Relaxed structures from a DFT study of an adatom of Cl on free-standing monolayer 2H-WSe2

They can include metastable forms and reference structures, such as a clean host or a free molecule. Learned potentials proposed many of the starting structures, and made any amorphous part.

A slab (ClSe72W36, charge +1, net moment 2 μB), relaxed in HSE06:
109
Lattice="19.7233 0 0 -9.8616 17.0809 0 0 0 19" pbc="T T F"
Se -0.002 1.903 6.608
Se 3.287 1.898 6.61
Se 6.572 1.897 6.608
Se 9.859 1.901 6.608
Se 13.149 1.898 6.61
Se 16.431 1.901 6.607
Se -1.643 4.744 6.611
Se 1.641 4.745 6.61
Se 4.928 4.748 6.609
Se 8.218 4.745 6.608
Se 11.502 4.744 6.608
Se 14.79 4.749 6.609
Se -3.289 7.59 6.609
Se -0.002 7.594 6.61
Se 3.288 7.592 6.61
Se 6.571 7.59 6.609
Se 9.859 7.594 6.608
Se 13.15 7.592 6.608
Se -4.932 10.441 6.609
Se -1.642 10.438 6.609
Se 1.641 10.437 6.61
Se 4.928 10.44 6.61
Se 8.218 10.439 6.61
Se 11.504 10.436 6.608
Se -6.573 13.285 6.61
Se -3.289 13.283 6.609
Se -0.002 13.287 6.61
Se 3.289 13.285 6.611
Se 6.57 13.282 6.608
Se 9.862 13.285 6.605
Se -8.218 16.129 6.605
Se -4.931 16.134 6.608
Se -1.643 16.132 6.608
Se 1.639 16.13 6.609
Se 4.924 16.134 6.607
Se 8.219 16.132 6.618
W 0.016 0.009 8.273
W 9.86 0.003 8.271
W 13.141 -0.001 8.272
W 16.42 0.008 8.271
W 1.643 2.847 8.273
W 8.213 2.847 8.271
W 11.505 2.846 8.271
W 18.075 2.845 8.274
W 4.931 2.85 8.271
W 14.792 2.854 8.272
W -3.288 5.692 8.272
W 0.001 5.698 8.273
W 3.283 5.694 8.272
W 6.575 5.692 8.271
W 9.861 5.697 8.271
W 13.144 5.695 8.271
W -4.931 8.544 8.272
W -1.648 8.541 8.273
W 1.644 8.539 8.273
W 4.93 8.543 8.272
W 8.214 8.54 8.271
W 11.506 8.538 8.271
W -3.286 11.385 8.272
W 0 11.39 8.273
W 3.283 11.386 8.273
W 6.573 11.385 8.273
W 9.865 11.391 8.271
W 13.145 11.386 8.272
W -8.219 14.233 8.273
W -4.93 14.238 8.271
W -1.648 14.234 8.272
W 1.643 14.233 8.272
W 4.932 14.238 8.274
W 8.217 14.217 8.273
W -6.577 17.078 8.27
W -3.286 17.079 8.271
Se 0 1.905 9.94
Se 3.289 1.897 9.934
Se 6.572 1.897 9.934
Se 9.859 1.901 9.934
Se 13.148 1.899 9.934
Se 16.429 1.905 9.939
Se -1.643 4.745 9.935
Se 1.642 4.745 9.936
Se 4.929 4.747 9.935
Se 8.219 4.745 9.934
Se 11.502 4.744 9.934
Se 14.789 4.75 9.936
Se -3.29 7.591 9.935
Se -0.002 7.594 9.936
Se 3.288 7.592 9.936
Se 6.572 7.59 9.935
Se 9.859 7.594 9.934
Se 13.149 7.592 9.934
Se -4.933 10.441 9.935
Se -1.643 10.439 9.936
Se 1.641 10.437 9.936
Se 4.928 10.439 9.936
Se 8.22 10.438 9.934
Se 11.504 10.436 9.935
Se -6.573 13.285 9.934
Se -3.29 13.284 9.935
Se -0.003 13.288 9.935
Se 3.288 13.285 9.935
Se 6.569 13.279 9.94
Se 9.865 13.281 9.94
Se -8.212 16.13 9.939
Se -4.931 16.134 9.934
Se -1.643 16.132 9.934
Se 1.638 16.131 9.936
Se 4.92 16.134 9.938
Se 8.226 16.129 9.887
Cl 8.641 15.928 12.395

A slab (ClSe72W36, net moment 1 μB), relaxed in HSE06:
109
Lattice="19.7233 0 0 -9.8616 17.0809 0 0 0 19" pbc="T T F"
Se -0.013 1.89 6.593
Se 3.278 1.89 6.582
Se 6.563 1.89 6.581
Se 9.849 1.89 6.581
Se 13.135 1.89 6.581
Se 16.42 1.889 6.581
Se -1.657 4.739 6.583
Se 1.632 4.74 6.582
Se 4.918 4.737 6.583
Se 8.206 4.737 6.581
Se 11.493 4.737 6.581
Se 14.781 4.737 6.584
Se -3.3 7.585 6.582
Se -0.013 7.583 6.584
Se 3.275 7.585 6.581
Se 6.562 7.584 6.581
Se 9.849 7.584 6.581
Se 13.136 7.584 6.581
Se -4.943 10.431 6.582
Se -1.656 10.431 6.582
Se 1.631 10.431 6.582
Se 4.918 10.431 6.581
Se 8.206 10.431 6.581
Se 11.493 10.431 6.581
Se -6.586 13.277 6.582
Se -3.3 13.277 6.582
Se -0.013 13.277 6.582
Se 3.274 13.277 6.581
Se 6.56 13.277 6.581
Se 9.849 13.279 6.584
Se -8.229 16.123 6.583
Se -4.944 16.125 6.584
Se -1.656 16.124 6.582
Se 1.631 16.124 6.581
Se 4.918 16.124 6.584
Se 8.203 16.122 6.581
W 1.647 2.849 8.247
W 4.921 2.837 8.244
W 8.206 2.84 8.242
W 11.492 2.84 8.242
W 14.777 2.836 8.244
W 18.051 2.846 8.248
W -0.013 5.684 8.247
W 3.275 5.69 8.244
W 6.563 5.686 8.242
W 9.849 5.686 8.242
W 13.136 5.686 8.243
W 16.425 5.689 8.245
W -1.657 8.534 8.244
W 1.632 8.534 8.244
W 4.919 8.533 8.242
W 8.205 8.533 8.242
W 11.493 8.533 8.242
W 14.779 8.533 8.243
W -3.3 11.38 8.243
W -0.013 11.379 8.243
W 3.274 11.38 8.243
W 6.562 11.379 8.242
W 9.849 11.379 8.243
W 13.136 11.379 8.243
W -4.943 14.225 8.244
W -1.657 14.226 8.243
W 1.631 14.226 8.243
W 4.918 14.225 8.243
W 8.202 14.226 8.244
W 11.496 14.226 8.245
W -6.588 17.074 8.247
W -3.299 17.074 8.244
W -0.013 17.073 8.243
W 3.273 17.073 8.243
W 6.563 17.074 8.246
W 9.847 17.056 8.248
Se -0.016 1.888 9.858
Se 3.285 1.889 9.911
Se 6.565 1.89 9.906
Se 9.849 1.89 9.904
Se 13.133 1.89 9.905
Se 16.414 1.888 9.911
Se -1.659 4.744 9.911
Se 1.635 4.747 9.911
Se 4.92 4.738 9.905
Se 8.206 4.738 9.904
Se 11.492 4.737 9.904
Se 14.779 4.737 9.905
Se -3.301 7.586 9.906
Se -0.013 7.586 9.906
Se 3.276 7.587 9.906
Se 6.563 7.584 9.904
Se 9.849 7.584 9.903
Se 13.136 7.584 9.905
Se -4.944 10.431 9.905
Se -1.656 10.431 9.906
Se 1.631 10.431 9.905
Se 4.918 10.431 9.904
Se 8.205 10.43 9.904
Se 11.492 10.43 9.905
Se -6.586 13.275 9.906
Se -3.299 13.277 9.906
Se -0.013 13.277 9.905
Se 3.274 13.277 9.905
Se 6.56 13.275 9.905
Se 9.848 13.277 9.905
Se -8.226 16.118 9.911
Se -4.942 16.123 9.906
Se -1.656 16.124 9.905
Se 1.63 16.124 9.905
Se 4.917 16.123 9.905
Se 8.199 16.117 9.911
Cl -0.257 1.757 12.419

A slab (ClSe72W36, net moment 1 μB), relaxed in HSE06:
109
Lattice="19.7233 0 0 -9.8616 17.0809 0 0 0 19" pbc="T T F"
Se 0.001 1.901 6.576
Se 3.286 1.897 6.578
Se 6.574 1.898 6.575
Se 9.862 1.898 6.575
Se 13.15 1.897 6.578
Se 16.435 1.901 6.576
Se -1.644 4.744 6.578
Se 1.644 4.746 6.576
Se 4.931 4.744 6.575
Se 8.218 4.744 6.575
Se 11.505 4.744 6.575
Se 14.792 4.746 6.576
Se -3.287 7.591 6.576
Se 0 7.591 6.576
Se 3.287 7.591 6.576
Se 6.575 7.591 6.575
Se 9.862 7.591 6.575
Se 13.149 7.591 6.576
Se -4.931 10.438 6.576
Se -1.644 10.438 6.576
Se 1.643 10.438 6.576
Se 4.93 10.437 6.576
Se 8.218 10.439 6.578
Se 11.506 10.437 6.576
Se -6.575 13.285 6.578
Se -3.287 13.285 6.576
Se 0 13.285 6.576
Se 3.288 13.285 6.578
Se 6.572 13.283 6.576
Se 9.864 13.283 6.576
Se -8.215 16.131 6.576
Se -4.929 16.131 6.576
Se -1.644 16.131 6.576
Se 1.642 16.131 6.576
Se 4.928 16.131 6.576
Se 8.218 16.132 6.587
W 0.015 0.009 8.241
W 6.575 0 8.237
W 9.861 0 8.237
W 16.421 0.009 8.241
W -1.644 2.845 8.24
W 1.643 2.85 8.238
W 4.931 2.847 8.237
W 8.218 2.846 8.237
W 11.505 2.847 8.237
W 14.793 2.85 8.238
W -3.288 5.694 8.238
W 0.001 5.694 8.238
W 3.288 5.694 8.237
W 6.574 5.693 8.237
W 9.862 5.693 8.237
W 13.148 5.694 8.237
W -4.931 8.54 8.237
W -1.644 8.54 8.237
W 1.643 8.54 8.237
W 4.931 8.54 8.237
W 8.218 8.539 8.237
W 11.505 8.54 8.237
W -6.574 11.386 8.238
W -3.287 11.387 8.238
W 0 11.387 8.238
W 3.287 11.386 8.238
W 6.571 11.386 8.238
W 9.865 11.386 8.239
W -8.219 14.234 8.24
W -4.929 14.234 8.238
W -1.644 14.233 8.237
W 1.642 14.234 8.238
W 4.932 14.234 8.24
W 8.218 14.216 8.241
W -6.572 17.078 8.239
W 3.285 17.078 8.239
Se 8.218 16.132 9.849
Se 0.003 1.906 9.905
Se 3.288 1.898 9.899
Se 6.575 1.898 9.899
Se 9.861 1.898 9.899
Se 13.148 1.898 9.899
Se 16.433 1.906 9.905
Se -1.644 4.746 9.9
Se 1.645 4.747 9.9
Se 4.931 4.745 9.899
Se 8.218 4.744 9.898
Se 11.505 4.745 9.899
Se 14.791 4.747 9.9
Se -3.287 7.592 9.899
Se 0 7.592 9.899
Se 3.287 7.591 9.899
Se 6.575 7.591 9.899
Se 9.861 7.591 9.899
Se 13.149 7.591 9.899
Se -4.93 10.438 9.9
Se -1.644 10.438 9.899
Se 1.643 10.438 9.899
Se 4.929 10.436 9.9
Se 8.218 10.437 9.899
Se 11.507 10.436 9.9
Se -6.573 13.284 9.9
Se -3.287 13.285 9.9
Se -0.001 13.284 9.9
Se 3.286 13.284 9.9
Se 6.569 13.278 9.905
Se 9.867 13.278 9.905
Se -8.209 16.13 9.905
Se -4.928 16.131 9.9
Se -1.644 16.132 9.899
Se 1.641 16.131 9.9
Se 4.922 16.13 9.905
Cl 8.219 16.135 12.425

A slab (ClSe72W36, net moment 1 μB), relaxed in HSE06:
109
Lattice="19.7233 0 0 -9.8616 17.0809 0 0 0 19" pbc="T T F"
Se 0.005 1.897 6.578
Se 3.29 1.894 6.578
Se 6.578 1.895 6.575
Se 9.866 1.895 6.575
Se 13.155 1.894 6.579
Se 16.44 1.897 6.578
Se -1.639 4.74 6.58
Se 1.648 4.743 6.577
Se 4.935 4.742 6.575
Se 8.222 4.742 6.575
Se 11.51 4.742 6.575
Se 14.797 4.743 6.577
Se -3.282 7.588 6.576
Se 0.004 7.588 6.576
Se 3.291 7.589 6.576
Se 6.579 7.589 6.575
Se 9.866 7.589 6.575
Se 13.154 7.589 6.576
Se -4.926 10.436 6.576
Se -1.639 10.435 6.576
Se 1.648 10.435 6.576
Se 4.935 10.435 6.577
Se 8.222 10.437 6.578
Se 11.511 10.435 6.576
Se -6.571 13.283 6.579
Se -3.283 13.282 6.576
Se 0.005 13.282 6.576
Se 3.293 13.283 6.58
Se 6.578 13.281 6.578
Se 9.868 13.28 6.576
Se -8.211 16.128 6.577
Se -4.925 16.128 6.576
Se -1.639 16.129 6.576
Se 1.647 16.128 6.577
Se 4.933 16.128 6.578
Se 8.222 16.129 6.589
W 0.02 0.005 8.243
W 16.425 0.006 8.244
W -1.639 2.842 8.243
W 1.647 2.847 8.24
W 4.936 2.844 8.237
W 8.222 2.844 8.236
W 11.509 2.844 8.237
W 14.798 2.847 8.24
W -3.284 5.691 8.239
W 0.005 5.691 8.239
W 3.292 5.691 8.238
W 6.579 5.691 8.236
W 9.866 5.691 8.236
W 13.153 5.691 8.237
W -4.926 8.538 8.237
W -1.639 8.537 8.238
W 1.648 8.538 8.238
W 4.935 8.537 8.238
W 8.222 8.537 8.237
W 11.51 8.537 8.237
W -6.57 11.383 8.238
W -3.283 11.384 8.237
W 0.005 11.384 8.238
W 3.292 11.383 8.239
W 6.576 11.384 8.24
W 9.869 11.384 8.239
W -8.215 14.232 8.241
W -4.925 14.231 8.238
W -1.639 14.231 8.237
W 1.647 14.231 8.239
W 4.937 14.232 8.243
W 8.224 14.214 8.243
W -6.568 17.075 8.239
W -3.283 17.078 8.237
W 0.004 17.078 8.237
W 3.289 17.076 8.24
Se 0.008 1.902 9.907
Se 3.293 1.895 9.9
Se 6.579 1.895 9.899
Se 9.865 1.895 9.899
Se 13.152 1.896 9.9
Se 16.437 1.904 9.907
Se -1.639 4.744 9.901
Se 1.649 4.744 9.901
Se 4.936 4.742 9.899
Se 8.222 4.742 9.898
Se 11.509 4.742 9.899
Se 14.795 4.745 9.901
Se -3.283 7.589 9.9
Se 0.004 7.589 9.9
Se 3.292 7.588 9.899
Se 6.579 7.588 9.899
Se 9.866 7.588 9.899
Se 13.153 7.589 9.899
Se -4.926 10.435 9.9
Se -1.639 10.436 9.899
Se 1.647 10.435 9.9
Se 4.934 10.433 9.901
Se 8.223 10.434 9.9
Se 11.512 10.433 9.901
Se -6.568 13.281 9.9
Se -3.282 13.282 9.9
Se 0.004 13.282 9.9
Se 3.29 13.281 9.901
Se 6.574 13.275 9.907
Se 9.873 13.274 9.907
Se -8.204 16.127 9.907
Se -4.923 16.128 9.901
Se -1.639 16.129 9.899
Se 1.644 16.129 9.901
Se 4.926 16.128 9.907
Se 8.224 16.128 9.853
Cl 8.337 16.068 12.425

A slab (ClSe72W36, charge -1), relaxed in HSE06:
109
Lattice="19.7233 0 0 -9.8616 17.0809 0 0 0 19" pbc="T T F"
Se -0.013 1.895 6.589
Se 3.27 1.905 6.578
Se 6.56 1.904 6.578
Se 9.849 1.904 6.579
Se 13.138 1.904 6.578
Se 16.429 1.905 6.578
Se -1.654 4.75 6.584
Se 1.629 4.75 6.584
Se 4.916 4.753 6.58
Se 8.204 4.753 6.579
Se 11.494 4.753 6.579
Se 14.783 4.753 6.58
Se -3.299 7.6 6.583
Se -0.013 7.599 6.585
Se 3.273 7.6 6.583
Se 6.56 7.601 6.58
Se 9.849 7.601 6.578
Se 13.138 7.601 6.58
Se -4.944 10.449 6.584
Se -1.656 10.446 6.585
Se 1.631 10.446 6.585
Se 4.919 10.449 6.584
Se 8.203 10.45 6.578
Se 11.495 10.45 6.578
Se -6.596 13.298 6.588
Se -3.303 13.292 6.584
Se -0.013 13.291 6.583
Se 3.278 13.292 6.584
Se 6.571 13.298 6.589
Se 9.849 13.303 6.582
Se -8.24 16.134 6.582
Se -4.946 16.135 6.578
Se -1.657 16.137 6.58
Se 1.632 16.137 6.58
Se 4.921 16.135 6.578
Se 8.215 16.134 6.582
W 3.267 0.003 8.232
W 6.56 0.006 8.238
W 9.849 0.006 8.24
W 13.139 0.006 8.238
W 16.431 0.003 8.232
W 1.63 2.852 8.244
W 4.916 2.853 8.238
W 8.205 2.854 8.238
W 11.494 2.854 8.238
W 14.782 2.853 8.238
W 18.068 2.852 8.244
W -0.013 5.701 8.245
W 3.273 5.701 8.243
W 6.561 5.702 8.24
W 9.849 5.702 8.238
W 13.138 5.702 8.24
W 16.425 5.7 8.243
W -1.656 8.548 8.245
W 1.631 8.548 8.245
W 4.918 8.549 8.243
W 14.78 8.549 8.243
W 8.205 8.551 8.238
W 11.493 8.551 8.238
W -3.3 11.395 8.245
W -0.013 11.394 8.245
W 3.275 11.395 8.245
W 6.564 11.397 8.244
W 9.849 11.403 8.232
W 13.135 11.397 8.244
W -4.946 14.242 8.244
W -1.657 14.24 8.243
W 1.632 14.24 8.243
W 4.921 14.242 8.244
W 8.215 14.247 8.257
W 11.483 14.247 8.257
W 9.849 17.077 8.258
Se -0.013 1.899 9.911
Se 3.272 1.896 9.901
Se 6.559 1.904 9.898
Se 9.849 1.905 9.899
Se 13.139 1.904 9.898
Se 16.426 1.896 9.9
Se -1.656 4.748 9.905
Se 1.631 4.748 9.905
Se 4.918 4.749 9.901
Se 14.78 4.749 9.901
Se 8.205 4.752 9.899
Se 11.493 4.752 9.899
Se -3.301 7.598 9.904
Se -0.013 7.598 9.906
Se 3.276 7.598 9.904
Se 6.564 7.601 9.901
Se 9.849 7.602 9.898
Se 13.134 7.601 9.901
Se -4.947 10.448 9.905
Se -1.657 10.446 9.906
Se 1.632 10.446 9.906
Se 4.921 10.448 9.905
Se 8.212 10.452 9.9
Se 11.486 10.452 9.9
Se -6.592 13.296 9.911
Se -3.303 13.294 9.905
Se -0.013 13.294 9.904
Se 3.278 13.294 9.905
Se 6.567 13.296 9.911
Se 9.849 13.295 9.929
Se -8.233 16.138 9.929
Se -4.952 16.142 9.9
Se -1.659 16.14 9.901
Se 1.634 16.14 9.901
Se 4.927 16.142 9.9
Se 8.208 16.138 9.929
Cl 9.852 15.188 12.422

A slab (ClSe72W36, charge +1), relaxed in rev-vdW-DF2:
109
Lattice="19.8263 0 0 -9.9132 17.1701 0 0 0 19" pbc="T T F"
Se 0.007 1.924 6.792
Se 3.306 1.909 6.802
Se 6.61 1.91 6.791
Se 9.912 1.91 6.79
Se 13.216 1.909 6.801
Se 16.515 1.924 6.792
Se -1.652 4.769 6.804
Se 1.656 4.775 6.794
Se 4.959 4.77 6.79
Se 8.261 4.77 6.79
Se 11.564 4.77 6.79
Se 14.866 4.776 6.794
Se -3.304 7.632 6.793
Se 0 7.632 6.792
Se 3.305 7.631 6.792
Se 6.61 7.63 6.79
Se 9.913 7.63 6.791
Se 13.217 7.631 6.793
Se -4.956 10.493 6.793
Se -1.652 10.493 6.794
Se 1.652 10.493 6.792
Se 4.953 10.487 6.793
Se 8.262 10.491 6.802
Se 11.569 10.487 6.794
Se 6.599 13.341 6.791
Se 9.924 13.341 6.792
Se -6.609 13.355 6.805
Se -3.304 13.355 6.793
Se -0.001 13.355 6.792
Se 3.305 13.355 6.803
Se -8.244 16.215 6.793
Se -4.95 16.217 6.794
Se -1.652 16.217 6.792
Se 1.645 16.217 6.793
Se 4.94 16.215 6.791
Se 8.261 16.216 6.86
W 0.075 0.043 8.491
W 6.612 0.004 8.475
W 9.911 0.004 8.475
W 16.447 0.044 8.49
W 1.654 2.876 8.482
W 4.962 2.865 8.476
W 8.261 2.862 8.473
W 11.56 2.865 8.476
W 14.869 2.877 8.482
W 18.174 2.857 8.486
W 0.006 5.727 8.478
W 3.309 5.724 8.475
W 6.609 5.723 8.473
W 9.913 5.723 8.473
W 13.213 5.724 8.475
W 16.516 5.727 8.478
W -4.956 8.585 8.475
W -1.652 8.584 8.475
W 1.652 8.585 8.475
W 4.958 8.581 8.475
W 8.261 8.579 8.476
W 11.564 8.581 8.475
W -3.305 11.447 8.475
W 0.001 11.447 8.475
W 3.304 11.44 8.477
W 6.597 11.439 8.481
W 9.926 11.439 8.482
W 13.218 11.44 8.479
W 8.261 14.223 8.49
W -4.95 14.312 8.479
W -1.652 14.308 8.475
W 1.646 14.312 8.477
W 4.961 14.312 8.485
W 11.561 14.311 8.487
W -6.596 17.164 8.483
W 3.291 17.164 8.481
Se 8.261 16.217 9.959
Se 0.015 1.942 10.177
Se 3.315 1.914 10.159
Se 6.613 1.911 10.158
Se 9.91 1.91 10.158
Se 13.208 1.913 10.158
Se 16.507 1.942 10.177
Se -1.652 4.779 10.159
Se 1.66 4.784 10.163
Se 4.961 4.772 10.158
Se 8.261 4.77 10.155
Se 11.561 4.772 10.158
Se 14.862 4.784 10.163
Se -3.304 7.635 10.159
Se 0 7.635 10.159
Se 3.305 7.631 10.156
Se 6.609 7.627 10.158
Se 9.913 7.627 10.158
Se 13.217 7.631 10.157
Se -4.953 10.491 10.16
Se -1.652 10.493 10.156
Se 1.65 10.491 10.159
Se 4.948 10.48 10.163
Se 8.261 10.482 10.158
Se 11.574 10.479 10.164
Se 6.588 13.325 10.176
Se 9.935 13.325 10.178
Se -6.601 13.35 10.159
Se -3.301 13.353 10.159
Se -0.003 13.353 10.159
Se 3.297 13.351 10.158
Se -8.224 16.212 10.177
Se -4.94 16.216 10.163
Se -1.652 16.217 10.157
Se 1.637 16.216 10.162
Se 4.92 16.213 10.176
Cl 8.261 16.22 12.21

A slab (ClSe72W36, net moment 1 μB), relaxed in r2SCAN+rVV10:
109
Lattice="19.7951 0 0 -9.8975 17.143 0 0 0 19" pbc="T T F"
Se -0.001 1.909 6.611
Se 3.296 1.906 6.612
Se 6.596 1.907 6.61
Se 9.895 1.907 6.61
Se 13.194 1.906 6.612
Se 16.492 1.911 6.608
Se -1.651 4.763 6.614
Se 1.648 4.764 6.613
Se 4.946 4.764 6.611
Se 8.245 4.764 6.611
Se 11.544 4.764 6.61
Se 14.844 4.766 6.611
Se -3.3 7.621 6.611
Se -0.002 7.621 6.612
Se 3.297 7.621 6.613
Se 6.596 7.621 6.611
Se 9.895 7.621 6.61
Se 13.195 7.621 6.61
Se -4.95 10.477 6.61
Se -1.651 10.477 6.612
Se 1.648 10.477 6.613
Se 4.946 10.477 6.613
Se 8.245 10.479 6.612
Se 11.547 10.476 6.609
Se -6.6 13.335 6.611
Se -3.3 13.334 6.61
Se -0.002 13.334 6.612
Se 3.298 13.334 6.614
Se 6.594 13.333 6.611
Se 9.899 13.333 6.606
Se -8.246 16.19 6.606
Se -4.949 16.191 6.609
Se -1.652 16.192 6.61
Se 1.645 16.191 6.611
Se 4.941 16.191 6.608
Se 8.246 16.192 6.613
W 0.013 0.005 8.276
W 6.596 0.002 8.275
W 9.894 0.002 8.275
W 13.191 0 8.276
W 16.476 0.011 8.273
W 1.645 2.861 8.278
W 4.946 2.859 8.276
W 8.245 2.859 8.275
W 11.544 2.859 8.275
W 14.844 2.863 8.276
W 18.144 2.857 8.279
W -3.302 5.716 8.277
W -0.001 5.716 8.278
W 3.297 5.715 8.277
W 6.596 5.716 8.276
W 9.895 5.716 8.275
W 13.194 5.716 8.275
W -4.95 8.573 8.276
W -1.651 8.573 8.277
W 1.647 8.573 8.278
W 4.947 8.573 8.278
W 8.246 8.573 8.276
W 11.545 8.573 8.275
W -6.6 11.429 8.275
W -3.301 11.43 8.276
W -0.002 11.43 8.277
W 3.297 11.429 8.278
W 6.594 11.431 8.278
W 9.9 11.43 8.274
W -8.251 14.288 8.276
W -4.949 14.287 8.275
W -1.652 14.287 8.276
W 1.646 14.288 8.277
W 4.949 14.288 8.279
W 8.251 14.272 8.276
W -6.598 17.141 8.274
Se -0.001 1.909 9.946
Se 3.297 1.904 9.94
Se 6.596 1.906 9.94
Se 9.894 1.907 9.94
Se 13.193 1.907 9.94
Se 16.49 1.914 9.944
Se -1.652 4.764 9.942
Se 1.648 4.765 9.944
Se 4.947 4.763 9.942
Se 8.246 4.763 9.94
Se 11.544 4.764 9.94
Se 14.842 4.766 9.942
Se -3.302 7.621 9.942
Se -0.002 7.621 9.943
Se 3.298 7.62 9.943
Se 6.597 7.621 9.942
Se 9.895 7.621 9.94
Se 13.194 7.621 9.94
Se -4.951 10.478 9.941
Se -1.652 10.478 9.942
Se 1.647 10.478 9.943
Se 4.946 10.477 9.944
Se 8.248 10.479 9.94
Se 11.547 10.477 9.941
Se -6.6 13.335 9.94
Se -3.301 13.335 9.941
Se -0.003 13.335 9.942
Se 3.296 13.335 9.942
Se 6.595 13.332 9.946
Se 9.901 13.328 9.945
Se -8.242 16.191 9.945
Se -4.949 16.191 9.941
Se -1.653 16.192 9.94
Se 1.644 16.192 9.942
Se 4.938 16.192 9.944
Se 8.253 16.188 9.884
Cl 8.749 15.89 12.394

A slab (ClSe72W36, net moment 1 μB), relaxed in rev-vdW-DF2:
109
Lattice="19.8263 0 0 -9.9132 17.1701 0 0 0 19" pbc="T T F"
Se -0.01 1.909 6.62
Se 3.293 1.917 6.609
Se 6.599 1.913 6.615
Se 9.903 1.913 6.614
Se 13.208 1.913 6.615
Se 16.513 1.917 6.609
Se -1.66 4.773 6.621
Se 1.64 4.773 6.621
Se 4.945 4.778 6.616
Se 8.251 4.775 6.614
Se 11.556 4.775 6.614
Se 14.861 4.778 6.615
Se -3.314 7.637 6.62
Se -0.01 7.638 6.621
Se 3.294 7.637 6.62
Se 6.596 7.637 6.616
Se 9.903 7.637 6.615
Se 13.21 7.637 6.615
Se -4.967 10.501 6.621
Se -1.661 10.498 6.621
Se 1.641 10.498 6.621
Se 4.947 10.501 6.621
Se 8.248 10.498 6.609
Se 11.558 10.498 6.609
Se -6.623 13.363 6.62
Se -3.317 13.359 6.621
Se -0.01 13.359 6.62
Se 3.297 13.359 6.621
Se 6.603 13.363 6.62
Se 9.903 13.368 6.615
Se -8.277 16.218 6.614
Se -4.965 16.219 6.609
Se -1.661 16.22 6.615
Se 1.64 16.22 6.615
Se 4.944 16.219 6.609
Se 8.258 16.218 6.614
W 3.297 0.007 8.282
W 6.598 0.003 8.294
W 9.903 0.006 8.297
W 13.208 0.003 8.294
W 16.51 0.007 8.282
W 19.816 -0.001 8.306
W 1.64 2.861 8.3
W 4.944 2.868 8.294
W 8.251 2.867 8.295
W 11.555 2.867 8.295
W 14.862 2.868 8.294
W 18.166 2.86 8.3
W -0.01 5.731 8.302
W 3.294 5.728 8.3
W 6.599 5.729 8.297
W 9.903 5.729 8.295
W 13.207 5.729 8.297
W 16.512 5.728 8.3
W -1.663 8.59 8.303
W 1.643 8.59 8.303
W 4.947 8.591 8.3
W 8.249 8.593 8.294
W 11.557 8.593 8.294
W 14.859 8.591 8.3
W 9.903 11.449 8.282
W -3.313 11.451 8.301
W -0.01 11.453 8.303
W 3.292 11.451 8.302
W 6.604 11.457 8.3
W 13.203 11.457 8.3
W -4.973 14.316 8.3
W -1.663 14.315 8.3
W 1.643 14.315 8.3
W 4.953 14.316 8.3
W 8.257 14.318 8.307
W 11.549 14.318 8.307
Se -0.01 1.909 9.989
Se 3.295 1.905 9.976
Se 6.597 1.913 9.974
Se 9.903 1.915 9.977
Se 13.209 1.912 9.974
Se 16.511 1.905 9.976
Se -1.662 4.77 9.981
Se 1.642 4.771 9.981
Se 4.947 4.773 9.979
Se 8.252 4.774 9.977
Se 11.554 4.774 9.977
Se 14.859 4.773 9.979
Se -3.317 7.636 9.982
Se -0.01 7.637 9.985
Se 3.296 7.636 9.982
Se 6.601 7.637 9.979
Se 9.903 7.639 9.974
Se 13.205 7.637 9.979
Se -4.971 10.501 9.98
Se -1.662 10.498 9.985
Se 1.642 10.498 9.985
Se 4.95 10.501 9.981
Se 8.258 10.502 9.976
Se 11.548 10.502 9.976
Se -6.622 13.362 9.988
Se -3.318 13.362 9.981
Se -0.01 13.363 9.982
Se 3.298 13.362 9.981
Se 6.602 13.363 9.988
Se 9.903 13.362 9.989
Se -8.273 16.222 9.989
Se -4.973 16.226 9.976
Se -1.664 16.224 9.979
Se 1.643 16.224 9.979
Se 4.954 16.226 9.976
Se 8.252 16.221 9.989
Cl 9.904 15.278 12.391
